Relaxed point defects in BaPb2Ti2O7 (Imm2)

Each is one defect in a periodic cell, named by the atoms that it adds and removes. Nearby atoms may have rearranged, and its site needn't be the most stable one. Unless it was free, the lattice is the bulk crystal's, which may come from another functional.

One O vacancy (Ba9O62Pb18Ti18, charge +2), relaxed in r2SCAN:
107
Lattice="-11.7122 0 0 0 0 -12.4728 -5.8561 -10.4838 -6.2364" pbc="T T T"
O -13.716 -8.452 -16.858
O -9.711 -8.45 -16.858
O -5.859 -8.389 -16.762
Ba -11.712 -10.468 -16.665
O -13.613 -6.521 -14.926
O -9.815 -6.521 -14.923
O -15.678 -8.308 -14.791
O -7.748 -8.308 -14.79
O -5.858 -10.482 -14.674
O -13.72 -10.428 -14.678
O -9.706 -10.428 -14.678
O -11.714 -8.483 -14.738
Ti -5.857 -8.688 -14.591
Ti -13.658 -8.458 -14.507
Ti -9.773 -8.459 -14.505
Pb -13.66 -3.92 -14.278
Pb -9.761 -3.921 -14.277
Pb -5.853 -3.796 -14.212
O -5.858 -8.402 -12.781
O -11.712 -3.943 -12.759
O -13.697 -8.426 -12.696
O -9.736 -8.426 -12.694
O -7.836 -3.938 -12.728
O -3.877 -3.937 -12.731
O -5.856 -2.053 -12.711
O -9.76 -1.997 -12.659
O -1.952 -1.997 -12.66
Ba -11.714 -10.473 -12.505
Ti -11.71 -2.049 -12.408
Ti -7.827 -2.048 -12.419
Ti -3.882 -2.047 -12.419
Pb -11.715 -6.579 -12.159
Pb -7.815 -6.636 -12.17
Pb -3.902 -6.637 -12.168
O -5.86 -6.553 -10.658
O -13.682 -6.54 -10.674
O -9.749 -6.539 -10.674
O -15.62 -8.469 -10.59
O -11.715 -8.454 -10.578
O -7.811 -8.47 -10.591
O -11.712 -2.049 -10.585
O -7.798 -2.013 -10.599
O -3.913 -2.013 -10.6
O -13.663 -10.466 -10.498
O -9.764 -10.467 -10.499
O -5.858 -10.48 -10.517
Ba -9.743 -0.027 -10.463
Ba -1.97 -0.026 -10.463
Ti -13.668 -8.462 -10.314
Ti -9.765 -8.462 -10.315
Ti -5.861 -8.46 -10.309
Pb -13.721 -3.919 -10.141
Pb -9.703 -3.92 -10.14
Pb -5.857 -3.905 -10.108
O -11.714 -4.006 -8.591
O -7.793 -3.926 -8.603
O -3.92 -3.925 -8.603
O -13.671 -8.453 -8.486
O -9.759 -8.453 -8.487
O -5.86 -8.477 -8.501
O -9.771 -2.02 -8.524
O -5.856 -1.957 -8.506
O -1.942 -2.019 -8.524
Ti -11.712 -2.164 -8.283
Ti -7.807 -2.026 -8.262
Ti -3.904 -2.027 -8.262
Pb -11.714 -6.572 -7.995
Pb -7.791 -6.584 -8.027
Pb -3.925 -6.584 -8.026
O -13.714 -6.531 -6.47
O -9.714 -6.532 -6.475
O -5.857 -6.55 -6.537
O -11.712 -2.048 -6.464
O -13.654 -10.474 -6.362
O -9.771 -10.474 -6.363
O -15.626 -8.468 -6.408
O -11.712 -8.464 -6.428
O -7.799 -8.466 -6.408
O -7.82 -1.998 -6.449
O -3.892 -1.998 -6.449
O -5.857 -10.462 -6.308
Ti -13.66 -8.494 -6.234
Ti -9.765 -8.493 -6.235
Ba -9.761 -0.011 -6.246
Ba -1.954 -0.01 -6.247
Ti -5.857 -8.46 -6.146
Pb -13.658 -3.874 -5.966
Pb -9.767 -3.873 -5.964
Pb -5.857 -3.928 -5.943
O -7.823 -3.934 -4.48
O -3.889 -3.935 -4.482
O -11.714 -3.943 -4.428
O -5.856 -2.02 -4.369
O -9.758 -2.006 -4.34
O -1.954 -2.006 -4.341
Pb -15.353 -6.668 -4.087
Pb -8.073 -6.671 -4.081
Ti -11.711 -2.032 -4.087
Ti -7.802 -2.049 -4.117
Ti -3.907 -2.048 -4.119
Pb -11.715 -6.545 -3.92
O -7.76 -2.073 -2.284
O -3.953 -2.074 -2.286
O -11.712 -2.02 -2.27
Ba -9.769 -0.013 -2.114
Ba -5.857 -0.014 -2.138
Ba -1.945 -0.014 -2.115

One O vacancy (Ba9O62Pb18Ti18, charge +1, atomic moments summing to 0.5 μB), relaxed in r2SCAN:
107
Lattice="-11.7122 0 0 0 0 -12.4728 -5.8561 -10.4838 -6.2364" pbc="T T T"
O -13.702 -8.449 -16.845
O -9.724 -8.441 -16.847
O -5.863 -8.438 -16.775
Ba -11.712 -10.475 -16.674
Pb -11.714 -6.569 -16.368
Pb -7.918 -6.602 -16.394
O -13.651 -6.523 -14.884
O -9.779 -6.525 -14.877
O -11.714 -8.473 -14.753
O -15.649 -8.392 -14.767
O -7.777 -8.394 -14.763
O -13.695 -10.457 -14.68
O -9.731 -10.458 -14.68
O -5.856 -10.483 -14.683
Ti -5.855 -8.663 -14.573
Ti -13.663 -8.464 -14.511
Ti -9.767 -8.463 -14.507
Pb -13.661 -3.905 -14.273
Pb -9.761 -3.906 -14.272
Pb -5.856 -3.844 -14.254
O -5.856 -8.42 -12.761
O -11.711 -3.94 -12.764
O -7.814 -3.937 -12.753
O -3.899 -3.936 -12.758
O -9.755 -8.45 -12.695
O -13.68 -8.448 -12.697
O -9.759 -2.004 -12.661
O -5.855 -2.015 -12.69
O -1.952 -2.005 -12.66
Ba -11.714 -10.48 -12.508
Ti -11.71 -2.039 -12.41
Ti -7.81 -2.034 -12.428
Ti -3.898 -2.034 -12.43
Pb -11.713 -6.587 -12.172
Pb -7.795 -6.616 -12.2
Pb -3.917 -6.622 -12.197
O -13.673 -6.542 -10.684
O -9.753 -6.539 -10.684
O -5.86 -6.548 -10.695
O -15.621 -8.471 -10.606
O -11.714 -8.464 -10.589
O -7.807 -8.472 -10.606
O -11.712 -2.041 -10.588
O -7.801 -2.021 -10.606
O -3.91 -2.022 -10.607
O -13.665 -10.478 -10.512
O -9.76 -10.478 -10.513
O -5.857 -10.479 -10.523
Ba -9.742 -0.02 -10.462
Ba -1.972 -0.02 -10.462
Ti -13.672 -8.454 -10.333
Ti -9.76 -8.455 -10.334
Ti -5.86 -8.457 -10.328
Pb -13.719 -3.912 -10.14
Pb -9.705 -3.914 -10.138
Pb -5.855 -3.898 -10.111
O -11.714 -3.997 -8.596
O -7.803 -3.933 -8.612
O -3.911 -3.933 -8.613
O -13.678 -8.458 -8.51
O -9.753 -8.462 -8.512
O -5.86 -8.459 -8.517
O -9.769 -2.019 -8.525
O -5.856 -1.984 -8.514
O -1.944 -2.018 -8.527
Ti -11.713 -2.147 -8.285
Ti -7.807 -2.025 -8.264
Ti -3.905 -2.024 -8.263
Pb -11.716 -6.584 -8.025
Pb -7.801 -6.586 -8.016
Pb -3.914 -6.587 -8.012
O -13.685 -6.532 -6.516
O -9.749 -6.535 -6.528
O -5.857 -6.539 -6.503
O -11.711 -2.044 -6.466
O -7.815 -2.01 -6.45
O -3.897 -2.009 -6.45
O -13.664 -10.471 -6.357
O -9.763 -10.47 -6.358
O -15.63 -8.469 -6.422
O -11.715 -8.466 -6.424
O -7.799 -8.465 -6.424
O -5.857 -10.471 -6.322
Ba -9.76 -0.015 -6.26
Ba -1.954 -0.014 -6.261
Ti -13.667 -8.468 -6.202
Ti -9.762 -8.466 -6.206
Ti -5.859 -8.456 -6.147
Pb -13.663 -3.897 -5.951
Pb -9.763 -3.896 -5.949
Pb -5.857 -3.921 -5.934
O -7.82 -3.936 -4.461
O -3.889 -3.938 -4.462
O -11.713 -3.945 -4.436
O -9.762 -2.008 -4.351
O -5.855 -2.02 -4.355
O -1.949 -2.007 -4.352
Ti -11.712 -2.028 -4.096
Ti -7.808 -2.029 -4.108
Ti -3.903 -2.028 -4.11
Pb -3.795 -6.594 -3.931
O -11.712 -2.017 -2.279
O -7.801 -2.034 -2.285
O -3.909 -2.033 -2.286
Ba -9.77 -0.001 -2.114
Ba -5.858 0 -2.128
Ba -1.944 -0.001 -2.113

One Ba vacancy (Ba8O63Pb18Ti18, charge -2), loosely relaxed in r2SCAN:
107
Lattice="-11.7122 0 0 0 0 -12.4728 -5.8561 -10.4838 -6.2364" pbc="T T T"
O -13.663 -8.465 -16.874
O -9.773 -8.466 -16.872
O -5.86 -8.471 -16.851
Pb -11.711 -6.6 -16.316
Pb -7.841 -6.609 -16.313
Pb -3.88 -6.615 -16.31
O -11.714 -8.463 -14.784
O -13.658 -6.567 -14.834
O -9.771 -6.566 -14.832
O -5.862 -6.549 -14.847
O -5.858 -10.483 -14.681
O -15.611 -8.477 -14.745
O -7.818 -8.478 -14.747
Ti -5.861 -8.465 -14.496
Ti -13.626 -8.518 -14.434
Ti -9.803 -8.519 -14.439
Pb -13.668 -3.89 -14.287
Pb -9.751 -3.886 -14.294
Pb -5.861 -3.883 -14.315
O -11.71 -3.94 -12.8
O -7.813 -3.941 -12.801
O -3.902 -3.94 -12.802
O -5.863 -8.473 -12.682
O -9.762 -2.009 -12.691
O -5.857 -2.015 -12.712
O -1.95 -2.01 -12.691
O -13.699 -8.442 -12.644
O -9.737 -8.441 -12.648
Ba -15.581 -10.479 -12.507
Ba -7.85 -10.48 -12.508
Ti -7.806 -2.026 -12.453
Ti -3.906 -2.026 -12.453
Ti -11.71 -2.036 -12.437
Pb -11.71 -6.651 -12.183
Pb -7.842 -6.592 -12.172
Pb -3.875 -6.591 -12.175
O -13.682 -6.544 -10.684
O -9.755 -6.54 -10.687
O -5.861 -6.541 -10.684
O -15.624 -8.468 -10.604
O -7.807 -8.467 -10.603
O -11.71 -2.017 -10.617
O -7.801 -2.021 -10.637
O -3.912 -2.021 -10.638
O -5.86 -10.479 -10.529
O -11.715 -8.437 -10.531
Ti -13.637 -8.501 -10.373
Ti -9.783 -8.506 -10.371
Ti -5.855 -8.46 -10.357
Ba -9.76 -0.005 -10.439
Ba -5.857 -0.007 -10.425
Ba -1.958 -0.005 -10.445
Pb -13.698 -3.867 -10.078
Pb -9.733 -3.863 -10.072
Pb -5.859 -3.882 -10.082
O -11.714 -3.933 -8.613
O -7.799 -3.919 -8.593
O -3.913 -3.919 -8.601
O -13.682 -8.467 -8.54
O -9.753 -8.467 -8.538
O -5.859 -8.471 -8.532
O -9.752 -2.005 -8.505
O -5.856 -2.022 -8.545
O -1.958 -2.006 -8.512
O -7.844 0 -8.466
O -3.871 -0.002 -8.467
Ti -11.715 -2.017 -8.257
Ti -7.769 -1.963 -8.201
Ti -3.947 -1.965 -8.202
Pb -11.713 -6.589 -8.069
Pb -7.814 -6.593 -8.05
Pb -3.901 -6.59 -8.052
O -13.673 -6.546 -6.559
O -9.759 -6.546 -6.56
O -5.861 -6.547 -6.557
O -15.623 -8.476 -6.452
O -11.716 -8.47 -6.473
O -7.81 -8.476 -6.45
O -11.716 -2.005 -6.442
O -7.842 -2.043 -6.408
O -3.87 -2.041 -6.411
Ti -13.668 -8.461 -6.217
Ti -9.765 -8.463 -6.214
Ti -5.861 -8.453 -6.198
Pb -13.707 -3.888 -5.937
Pb -9.724 -3.894 -5.933
Pb -5.859 -3.84 -5.938
O -7.822 -3.947 -4.457
O -3.896 -3.944 -4.451
O -11.721 -3.94 -4.443
O -9.771 -2.016 -4.371
O -1.953 -2.013 -4.367
O -5.86 -2.048 -4.301
O -7.858 -0.003 -4.231
O -3.859 0 -4.226
Ti -11.711 -2.029 -4.123
Ti -7.782 -1.967 -4.139
Ti -3.93 -1.977 -4.137
O -11.714 -2.012 -2.299
O -7.821 -2.02 -2.306
O -3.893 -2.017 -2.305
Ba -5.864 -0.005 -2.155
Ba -9.764 -0.005 -2.132
Ba -1.942 -0.002 -2.126
O -7.808 -0.002 -0.142
O -3.91 0 -0.147
O 0 0 -0.128

One Ti vacancy (Ba9O63Pb18Ti17, charge -4), loosely relaxed in r2SCAN:
107
Lattice="-11.7122 0 0 0 0 -12.4728 -5.8561 -10.4838 -6.2364" pbc="T T T"
Ba -15.691 -10.434 -16.758
Ba -7.727 -10.434 -16.763
O -13.606 -8.456 -16.78
O -9.809 -8.455 -16.783
O -5.864 -8.386 -16.532
Pb -11.709 -6.556 -16.32
O -11.71 -8.605 -14.732
O -15.595 -8.457 -14.696
O -7.835 -8.453 -14.714
O -13.461 -6.542 -14.666
O -9.933 -6.545 -14.696
O -5.886 -6.474 -14.733
Ti -13.66 -8.405 -14.52
Ti -9.774 -8.42 -14.517
Ti -5.844 -8.409 -14.545
Pb -13.69 -3.951 -14.334
Pb -5.85 -3.981 -14.337
Pb -9.736 -3.948 -14.33
O -11.71 -4.125 -12.917
O -7.749 -4.021 -12.85
O -3.954 -4.025 -12.85
O -13.653 -8.516 -12.687
O -9.769 -8.516 -12.685
O -9.743 -2.18 -12.675
O -1.966 -2.182 -12.676
O -5.853 -2.046 -12.699
O -5.863 -8.48 -12.646
O -11.71 -0.337 -12.603
Ba -15.62 -10.45 -12.533
Ba -7.803 -10.451 -12.534
Ba -11.714 -10.445 -12.512
Ti -7.803 -2.043 -12.46
Ti -3.903 -2.038 -12.458
Ti -11.713 -2.135 -12.412
Pb -11.717 -6.556 -12.303
Pb -7.817 -6.567 -12.281
Pb -3.891 -6.564 -12.282
O -5.853 -6.487 -10.807
O -13.674 -6.539 -10.731
O -9.753 -6.538 -10.728
O -15.621 -8.456 -10.611
O -7.801 -8.456 -10.606
O -11.712 -2.147 -10.567
O -7.812 -2.066 -10.636
O -3.895 -2.07 -10.633
O -13.698 -10.456 -10.508
O -9.725 -10.456 -10.506
O -5.855 -10.474 -10.492
O -11.712 -8.493 -10.532
Ti -5.856 -8.396 -10.47
Ba -5.853 -0.016 -10.457
Ti -13.668 -8.424 -10.338
Ti -9.755 -8.415 -10.329
Pb -13.711 -3.917 -10.063
Pb -9.709 -3.927 -10.062
Pb -5.859 -3.905 -10.084
O -5.849 -8.294 -8.622
O -7.792 -3.906 -8.615
O -3.92 -3.914 -8.608
O -9.776 -2.028 -8.551
O -13.702 -8.436 -8.514
O -9.729 -8.433 -8.508
O -11.708 -3.994 -8.537
O -5.855 -1.977 -8.528
O -1.936 -2.031 -8.548
O -7.851 -0.037 -8.504
O -3.858 -0.037 -8.503
Ba -11.711 -10.476 -8.364
O -11.713 -0.028 -8.436
Ba -15.69 -10.421 -8.265
Ba -7.735 -10.42 -8.269
Ti -11.711 -2.027 -8.285
Ti -7.82 -1.96 -8.285
Ti -3.895 -1.964 -8.285
Pb -11.707 -6.541 -8.035
Pb -4.093 -6.744 -7.854
Pb -7.516 -6.745 -7.781
O -11.71 -8.593 -6.479
O -11.711 -2.008 -6.457
O -7.847 -1.935 -6.466
O -3.869 -1.935 -6.467
O -13.491 -6.518 -6.438
O -9.943 -6.51 -6.422
O -15.474 -8.394 -6.344
O -7.945 -8.405 -6.347
Ti -9.802 -8.381 -6.152
O -5.798 -6.174 -6.177
Ti -13.612 -8.399 -6.145
Pb -13.681 -3.874 -5.954
Pb -9.741 -3.879 -5.956
Pb -5.852 -3.809 -6.037
O -11.71 -3.946 -4.491
O -7.784 -3.87 -4.497
O -3.931 -3.864 -4.504
O -9.772 -1.996 -4.385
O -1.941 -1.998 -4.386
Pb -4.209 -6.791 -4.299
O -5.858 -1.907 -4.306
Pb -7.575 -6.784 -4.138
Ti -11.713 -1.999 -4.123
Ti -7.815 -1.974 -4.101
Ti -3.903 -1.969 -4.102
O -11.711 -2.065 -2.322
O -7.859 -1.972 -2.285
O -3.852 -1.973 -2.286
O -7.839 -0.075 -0.111
O -3.868 -0.082 -0.11

One Pb vacancy (Ba9O63Pb17Ti18, charge -2), loosely relaxed in r2SCAN:
107
Lattice="-11.7122 0 0 0 0 -12.4728 -5.8561 -10.4838 -6.2364" pbc="T T T"
O -13.647 -8.502 -16.848
O -9.779 -8.504 -16.845
O -5.853 -8.518 -16.837
Pb -11.712 -6.616 -16.35
O -13.687 -6.546 -14.897
O -9.732 -6.54 -14.899
O -5.858 -6.536 -14.895
O -15.616 -8.482 -14.78
O -11.709 -8.465 -14.775
O -7.805 -8.482 -14.781
Ti -13.672 -8.473 -14.518
Ti -9.749 -8.471 -14.52
Ti -5.856 -8.462 -14.536
Pb -9.696 -3.889 -14.361
Pb -13.712 -3.892 -14.345
Pb -5.847 -3.903 -14.305
O -7.802 -3.956 -12.838
O -3.903 -3.956 -12.825
O -13.668 -8.454 -12.705
O -9.759 -8.447 -12.707
O -5.858 -8.449 -12.718
O -11.722 -3.939 -12.726
O -9.753 -1.998 -12.673
O -5.853 -2.024 -12.731
O -1.958 -1.996 -12.674
Ba -15.613 -10.464 -12.506
Ba -7.809 -10.465 -12.507
Ti -11.707 -2.072 -12.456
Ti -7.807 -2.029 -12.467
Ti -3.898 -2.032 -12.466
Pb -11.709 -6.555 -12.193
Pb -7.826 -6.569 -12.184
Pb -3.887 -6.572 -12.183
O -13.667 -6.493 -10.724
O -9.766 -6.481 -10.728
O -5.854 -6.504 -10.706
O -15.616 -8.429 -10.6
O -11.712 -8.408 -10.605
O -7.806 -8.418 -10.6
O -11.711 -2.012 -10.617
O -7.774 -2.046 -10.648
O -3.934 -2.045 -10.647
O -13.65 -10.402 -10.521
O -9.769 -10.383 -10.523
O -5.858 -10.429 -10.526
Ba -9.745 -0.036 -10.443
Ba -5.857 -0.04 -10.419
Ba -1.963 -0.035 -10.441
Ti -13.658 -8.464 -10.349
Ti -9.762 -8.467 -10.35
Ti -5.855 -8.431 -10.345
Pb -13.66 -3.89 -10.122
Pb -9.756 -3.893 -10.128
Pb -5.852 -3.874 -10.088
O -11.709 -3.938 -8.636
O -7.83 -3.932 -8.622
O -3.881 -3.934 -8.619
O -5.859 -8.455 -8.537
O -13.646 -8.433 -8.524
O -9.777 -8.424 -8.522
O -9.75 -2.005 -8.505
O -5.854 -2.013 -8.481
O -1.958 -2.007 -8.506
O -11.711 -0.007 -8.446
O -7.803 -0.014 -8.414
O -3.906 -0.014 -8.414
Ti -11.707 -2.025 -8.277
Ti -7.795 -2.073 -8.177
Ti -3.91 -2.073 -8.175
Pb -11.706 -6.609 -8.028
Pb -7.757 -6.53 -7.947
Pb -3.952 -6.527 -7.949
O -11.71 -8.47 -6.454
O -5.854 -6.603 -6.531
O -13.672 -6.546 -6.496
O -9.755 -6.546 -6.498
O -11.71 -2.026 -6.457
O -5.858 -10.475 -6.383
O -15.6 -8.491 -6.438
O -7.819 -8.492 -6.438
O -7.863 -2.041 -6.368
O -3.847 -2.038 -6.366
Ti -13.662 -8.475 -6.194
Ti -9.756 -8.477 -6.191
Ti -5.852 -8.501 -6.187
Ba -5.853 -0.042 -6.248
Pb -13.635 -3.889 -5.928
Pb -9.772 -3.887 -5.916
O -11.713 -3.92 -4.443
O -9.788 -1.939 -4.37
O -1.93 -1.941 -4.374
O -5.856 -2.037 -4.264
O -8.087 -3.984 -4.188
O -3.629 -3.992 -4.207
Ti -7.765 -2.151 -4.142
Ti -3.937 -2.172 -4.148
Ti -11.712 -1.991 -4.104
Pb -7.774 -6.561 -3.935
Pb -3.931 -6.561 -3.93
O -11.716 -1.985 -2.285
O -7.841 -1.991 -2.302
O -3.864 -1.997 -2.308
Ba -5.848 -0.032 -2.162
Ba -9.747 0 -2.143
Ba -1.967 -0.003 -2.145
O -7.787 -0.007 -0.14
O -3.922 -0.004 -0.138

One interstitial O atom (Ba9O64Pb18Ti18, charge -2), loosely relaxed in r2SCAN:
109
Lattice="-11.7122 0 0 0 0 -12.4728 -5.8561 -10.4838 -6.2364" pbc="T T T"
O -13.667 -8.5 -16.855
O -9.783 -8.451 -16.873
O -5.847 -8.474 -16.871
Ba -7.811 -10.464 -16.68
Pb -11.712 -6.602 -16.358
Pb -3.897 -6.587 -16.378
Pb -7.824 -6.593 -16.321
O -13.68 -6.546 -14.889
O -9.775 -6.52 -14.89
O -5.824 -6.534 -14.877
O -15.615 -8.472 -14.795
O -11.715 -8.466 -14.779
O -7.797 -8.459 -14.783
O -13.674 -10.472 -14.701
O -9.729 -10.418 -14.68
Ti -13.674 -8.494 -14.542
Ti -9.762 -8.47 -14.493
Ti -5.855 -8.449 -14.51
Pb -13.702 -3.891 -14.312
Pb -9.795 -3.88 -14.327
Pb -5.841 -3.884 -14.319
O -7.81 -3.925 -12.886
O -3.897 -3.953 -12.83
O -11.679 -3.949 -12.782
O -13.678 -8.487 -12.717
O -9.798 -8.472 -12.688
O -5.827 -8.482 -12.705
O -9.758 -2.028 -12.657
O -5.852 -2.039 -12.69
O -1.955 -2.018 -12.724
Ba -15.637 -10.472 -12.528
Ba -7.806 -10.443 -12.525
Ti -11.745 -2.003 -12.451
Ti -7.806 -2.039 -12.433
Ti -3.902 -2.016 -12.429
Pb -11.813 -6.606 -12.272
Pb -3.882 -6.587 -12.23
Pb -7.841 -6.42 -12.063
O -10.087 -6.579 -10.755
O -13.683 -6.566 -10.697
O -5.668 -6.57 -10.743
O -11.781 -8.568 -10.602
O -15.602 -8.543 -10.606
O -7.828 -8.368 -10.562
O -7.768 -2.151 -10.589
O -11.768 -1.985 -10.63
O -3.843 -2.01 -10.617
O -5.873 -10.46 -10.527
O -9.753 -10.434 -10.525
Ti -9.81 -8.459 -10.38
Ti -5.842 -8.438 -10.366
Pb -9.886 -4.007 -10.369
Ba -9.76 -0.046 -10.442
Ba -5.841 -0.026 -10.441
Ti -13.679 -8.475 -10.342
O -7.942 -5.19 -10.221
Pb -6.042 -3.992 -10.154
Pb -13.719 -3.864 -10.081
O -11.795 -3.947 -8.591
O -13.679 -8.481 -8.514
O -9.82 -8.435 -8.543
O -5.837 -8.438 -8.54
O -3.796 -3.916 -8.469
O -9.702 -2.126 -8.502
O -1.932 -1.955 -8.52
O -5.808 -1.896 -8.471
O -11.669 -0.005 -8.459
Ba -7.826 -10.447 -8.385
Ti -11.716 -2.05 -8.29
Pb -7.851 -6.449 -8.188
Ti -7.796 -2.059 -8.185
Ti -3.921 -2.05 -8.236
Pb -11.72 -6.602 -8.071
Pb -3.894 -6.6 -8.044
O -7.414 -3.917 -8.037
O -15.614 -8.505 -6.458
O -11.733 -8.505 -6.461
O -13.683 -6.559 -6.522
O -9.855 -6.531 -6.527
O -5.799 -6.534 -6.532
O -11.709 -2.012 -6.465
O -7.821 -8.501 -6.407
O -3.862 -1.984 -6.409
O -7.823 -1.872 -6.379
Ba -5.842 -0.002 -6.282
Ti -13.664 -8.463 -6.202
Ti -9.753 -8.424 -6.218
Ti -5.879 -8.434 -6.214
Pb -5.981 -3.994 -6.049
Pb -13.68 -3.889 -5.969
Pb -9.82 -3.889 -5.969
O -11.727 -3.931 -4.452
O -7.847 -3.939 -4.547
O -9.782 -2.009 -4.372
O -1.935 -1.954 -4.378
O -3.746 -3.938 -4.342
O -5.844 -2.019 -4.34
O -7.825 -0.03 -4.268
Ti -3.913 -2.068 -4.14
Ti -11.733 -2.007 -4.123
Ti -7.815 -1.998 -4.147
O -11.71 -2 -2.301
O -7.821 -2.024 -2.321
O -3.892 -1.997 -2.311
Ba -9.764 -0.011 -2.129
Ba -5.86 -0.022 -2.133
O -11.714 -0.016 -0.158
O -7.807 -0.051 -0.107
O -3.916 -0.025 -0.143

One interstitial O atom (Ba9O64Pb18Ti18, charge -1, atomic moments summing to 0.9 μB), relaxed in r2SCAN:
109
Lattice="-11.7122 0 0 0 0 -12.4728 -5.8561 -10.4838 -6.2364" pbc="T T T"
O -13.67 -8.484 -16.865
O -5.87 -8.458 -16.89
O -9.755 -8.436 -16.896
Pb -11.71 -6.606 -16.365
Pb -7.854 -6.615 -16.358
Pb -3.882 -6.597 -16.389
O -13.686 -6.549 -14.917
O -9.768 -6.538 -14.891
O -5.828 -6.533 -14.871
O -15.619 -8.482 -14.811
O -11.716 -8.472 -14.793
O -7.792 -8.471 -14.79
O -9.722 -10.441 -14.687
Ti -13.679 -8.495 -14.549
Ti -9.763 -8.477 -14.499
Ti -5.86 -8.409 -14.522
Pb -13.741 -3.884 -14.371
Pb -9.758 -3.872 -14.318
Pb -5.889 -3.879 -14.32
O -7.801 -3.928 -12.834
O -3.902 -3.944 -12.819
O -13.679 -8.489 -12.729
O -9.792 -8.482 -12.698
O -5.83 -8.474 -12.719
O -11.664 -3.941 -12.749
O -9.753 -2.001 -12.669
O -5.849 -2.013 -12.698
O -1.951 -1.999 -12.714
Ba -15.641 -10.469 -12.526
Ba -7.804 -10.452 -12.526
Ti -11.742 -2.054 -12.468
Ti -3.908 -2.061 -12.443
Ti -7.807 -2.038 -12.416
Pb -11.827 -6.6 -12.284
Pb -3.882 -6.599 -12.234
Pb -7.868 -6.435 -12.016
O -10.1 -6.59 -10.784
O -13.675 -6.563 -10.689
O -5.666 -6.561 -10.748
O -11.779 -8.572 -10.601
O -15.601 -8.526 -10.616
O -7.825 -8.382 -10.588
O -7.765 -2.143 -10.583
O -11.743 -1.993 -10.644
O -3.863 -2.014 -10.635
O -5.864 -10.461 -10.53
O -9.752 -10.445 -10.53
Ti -9.816 -8.464 -10.39
Ti -5.849 -8.432 -10.371
Ba -9.755 -0.04 -10.446
Ba -5.844 -0.021 -10.442
Ba -1.954 -0.002 -10.449
Ti -13.677 -8.473 -10.34
Pb -9.928 -3.983 -10.298
Pb -6.023 -4.013 -10.062
Pb -13.728 -3.883 -10.087
O -7.975 -5.312 -10.023
O -11.755 -3.965 -8.657
O -9.804 -8.425 -8.559
O -5.841 -8.435 -8.553
O -13.685 -8.471 -8.512
O -3.854 -3.922 -8.516
O -9.688 -2.159 -8.51
O -1.935 -1.995 -8.528
O -5.814 -1.896 -8.473
O -11.667 -0.052 -8.466
O -7.823 -0.005 -8.465
Ba -7.823 -10.45 -8.405
Ti -11.729 -2.02 -8.291
Ti -7.795 -2.045 -8.168
Ti -3.93 -2.046 -8.232
Pb -11.705 -6.589 -8.098
Pb -3.907 -6.602 -8.074
Pb -7.837 -6.429 -8.024
O -7.377 -3.931 -7.965
O -9.725 -6.492 -6.627
O -5.93 -6.493 -6.63
O -7.819 -8.473 -6.471
O -15.633 -8.442 -6.458
O -11.713 -8.446 -6.458
O -13.685 -6.543 -6.53
O -11.708 -2.031 -6.47
O -9.768 -10.45 -6.384
O -5.86 -10.443 -6.397
O -3.865 -2.008 -6.407
O -7.834 -1.86 -6.368
Ba -5.845 -0.003 -6.278
Ti -9.755 -8.498 -6.239
Ti -5.877 -8.501 -6.23
Ti -13.662 -8.441 -6.211
Pb -5.967 -4.012 -6.03
Pb -9.819 -3.864 -5.973
Pb -13.669 -3.891 -5.946
O -7.84 -3.934 -4.546
O -11.741 -3.928 -4.434
O -9.783 -2.012 -4.356
O -1.928 -1.94 -4.366
O -3.694 -3.936 -4.279
O -5.836 -2.021 -4.318
O -7.83 -0.028 -4.258
Ti -3.907 -2.056 -4.123
Ti -11.73 -2 -4.107
Ti -7.811 -2 -4.149
O -11.709 -2.003 -2.278
O -7.82 -2.047 -2.317
O -3.879 -1.99 -2.289
Ba -9.758 -0.002 -2.135
Ba -5.866 -0.01 -2.142
O -7.803 -0.025 -0.11
